Relaxed crystal structures

Na2MgAlF7 (Imma), relaxed in r2SCAN+rVV10:
{"group": "Imma", "cell": {"a": 6.997, "b": 9.941, "c": 7.261}, "sites": [["Na", "4a", 0, 0, 0], ["Na", "4c", 0.25, 0.25, 0.25], ["Mg", "4d", 0.25, 0.25, 0.75], ["Al", "4b", 0, 0, 0.5], ["F", "4e", 0, 0.25, 0.8654], ["F", "8h", 0, 0.0865, 0.2772], ["F", "16j", 0.1865, 0.1129, 0.5683]]}

Mg(OH)F (Pnma), relaxed in r2SCAN+rVV10:
{"group": "Pnma", "cell": {"a": 10.074, "b": 3.074, "c": 4.576}, "sites": [["Mg", "4c", 0.1321, 0.25, 0.0064], ["O", "4c", 0.4532, 0.25, 0.2796], ["H", "4c", 0.4354, 0.25, 0.0729], ["F", "4c", 0.2925, 0.25, 0.7473]]}

RbMgF3 (P63/mmc), relaxed in r2SCAN+rVV10:
{"group": "P6_3/mmc", "cell": {"a": 5.793, "c": 14.124}, "sites": [["Rb", "2b", 0, 0, 0.25], ["Rb", "4f", "1/3", "2/3", 0.0974], ["Mg", "2a", 0, 0, 0], ["Mg", "4f", "1/3", "2/3", 0.6528], ["F", "6h", 0.5193, 0.0386, 0.25], ["F", "12k", 0.1659, 0.3318, 0.5797]]}

RbMgF3 (P63/mmc), relaxed in r2SCAN:
{"group": "P6_3/mmc", "cell": {"a": 5.827, "c": 14.191}, "sites": [["Rb", "2b", 0, 0, 0.25], ["Rb", "4f", "1/3", "2/3", 0.0977], ["Mg", "2a", 0, 0, 0], ["Mg", "4f", "1/3", "2/3", 0.6528], ["F", "6h", 0.5202, 0.0404, 0.25], ["F", "12k", 0.1659, 0.3318, 0.5797]]}

BaMgF4 (Cmcm), relaxed in r2SCAN+rVV10:
{"group": "Cmcm", "cell": {"a": 4.135, "b": 14.102, "c": 5.726}, "sites": [["Ba", "4c", 0, 0.3583, 0.25], ["Mg", "4c", 0, 0.0925, 0.25], ["F", "4a", 0, 0, 0], ["F", "4c", 0, 0.5839, 0.25], ["F", "8f", 0, 0.188, 0.0101]]}
